Relaxed surfaces of CdO2 (Pa-3)

Miller indices refer to the conventional cell with roughly a = 5.3 Å. A slab's termination, or an adsorbate's site, needn't be the most stable one. Unless it was free, the lattice is the bulk crystal's, which may come from another functional.

A (100) slab (8 Cd and 16 O atoms), relaxed in r2SCAN:
24
Lattice="5.3131 0 0 0 5.3131 0 0 0 23.2077" pbc="T T F"
O 2.201 0.49 7.201
O 0.455 3.147 7.201
Cd 0.037 0.001 7.666
Cd 2.62 2.657 7.666
O 4.874 2.241 7.977
O 3.096 4.898 7.977
O 2.221 2.199 9.877
O 0.436 4.856 9.877
Cd 5.297 2.628 10.253
Cd 2.672 5.285 10.253
O 4.887 0.41 10.719
O 3.083 3.067 10.719
O 2.23 0.41 12.488
O 0.426 3.067 12.488
Cd 2.641 2.628 12.955
Cd 0.016 5.285 12.955
O 4.877 2.199 13.331
O 3.093 4.856 13.331
O 2.217 2.241 15.231
O 0.44 4.898 15.231
Cd 2.693 0.001 15.542
Cd 5.276 2.657 15.542
O 4.858 0.49 16.007
O 3.112 3.147 16.007

A (511) slab (44 Cd and 88 O atoms), relaxed in r2SCAN with the first 48 atoms held:
132
Lattice="7.5139 0 0 3.7569 19.5216 0 0 0 25.6276" pbc="T T F"
O 1.878 0.339 11.115
O 7.514 6.251 11.312
O 8.121 9.516 11.28
O 8.786 19.277 11.28
Cd 1.878 7.592 11.378
Cd 5.635 7.592 11.378
O 3.757 8.932 11.445
Cd 3.757 17.353 11.378
Cd 7.514 17.353 11.378
O 3.15 5.667 11.477
O 6.242 15.428 11.477
O 9.392 14.844 11.642
O 9.392 16.246 12.137
O 3.757 2.636 12.334
O 4.364 5.901 12.303
O 5.029 15.662 12.303
Cd 1.878 3.977 12.401
Cd 5.635 3.977 12.401
Cd 3.757 13.737 12.401
Cd 7.514 13.737 12.401
O 6.907 2.052 12.499
O 7.514 5.317 12.468
O 2.485 11.813 12.499
O 5.635 11.229 12.665
O 5.635 12.63 13.16
O 0.607 2.286 13.325
O 8.786 12.047 13.325
Cd 1.878 0.362 13.423
Cd 5.635 0.362 13.423
Cd 3.757 10.122 13.423
Cd 7.514 10.122 13.423
O 3.757 18.543 13.357
O 3.757 1.702 13.49
O 6.242 8.198 13.522
O 6.907 17.959 13.522
O 1.878 7.614 13.687
O 1.878 9.015 14.182
O 5.029 8.432 14.348
O 8.121 18.192 14.348
Cd 3.757 6.507 14.446
Cd 7.514 6.507 14.446
O 7.514 14.928 14.379
Cd 5.635 16.268 14.446
Cd 9.392 16.268 14.446
O 2.485 4.583 14.544
O 3.15 14.344 14.544
O 3.757 17.609 14.513
O 5.635 3.999 14.71
O 3.765 1.497 7.247
O 5.523 13.508 7.223
O 6.952 0.402 7.325
O 7.528 3.588 7.32
Cd 1.744 2.416 7.44
Cd 5.83 2.353 7.412
O 2.516 10.512 7.377
O 5.656 9.446 7.534
Cd 3.93 12.17 7.451
Cd 7.202 12.229 7.516
O 8.744 10.715 8.099
O 5.611 10.797 8.139
O 0.586 0.617 8.249
O 3.74 17.112 8.22
O 3.76 0.387 8.256
Cd 3.756 8.703 8.343
O 6.939 16.567 8.338
O 6.258 6.721 8.41
Cd 7.506 8.597 8.395
Cd 5.649 18.348 8.359
Cd 9.428 18.454 8.357
O 1.944 6.185 8.547
O 1.922 7.604 8.997
Cd 7.533 4.996 9.065
Cd 5.64 14.807 9.05
O 5.045 6.978 9.22
O 8.143 16.807 9.176
O 7.648 13.582 9.287
O 2.537 3.18 9.446
Cd 3.746 5.136 9.388
O 3.098 12.955 9.449
Cd 9.443 14.937 9.415
O 3.793 16.16 9.364
O 5.612 2.536 9.688
O 5.606 3.978 10.037
O 1.306 3.407 10.249
O 4.356 13.166 10.221
O 3.724 9.886 10.309
Cd 3.746 1.438 10.371
Cd 7.535 1.479 10.368
Cd 5.612 11.228 10.405
Cd 9.372 11.221 10.362
O 7.54 12.588 10.389
O 6.894 9.31 10.477
O 10.016 19.066 10.48
O 5.646 18.455 10.649
O 5.651 5.423 15.09
O 1.248 4.81 15.313
O 4.393 14.565 15.304
O 3.741 11.281 15.426
O 7.444 13.922 15.442
Cd 7.508 2.876 15.503
Cd 5.605 12.599 15.505
O 6.217 0.967 15.591
O 6.914 10.664 15.596
Cd 3.746 2.98 15.733
O 1.84 0.355 15.787
Cd 9.421 12.695 15.758
O 1.84 1.767 16.175
O 4.98 1.182 16.33
O 8.13 10.896 16.383
Cd 7.489 18.849 16.446
O 7.522 7.72 16.507
Cd 1.88 9.102 16.466
Cd 5.627 9.056 16.469
O 3.772 10.315 16.529
Cd 3.745 18.805 16.469
O 3.165 7.278 16.641
O 6.26 16.914 16.667
O 9.391 16.591 16.778
O 9.364 17.979 17.207
O 4.965 17.087 17.314
O 3.765 4.396 17.409
Cd 1.954 5.446 17.437
Cd 5.552 5.488 17.43
O 4.401 7.449 17.386
Cd 7.737 15.106 17.402
Cd 3.69 15.218 17.435
O 7.516 6.62 17.461
O 9.535 13.953 17.536
O 6.983 3.738 17.607
O 5.71 13.001 17.719
O 5.723 14.322 18.003
O 8.059 3.965 18.363
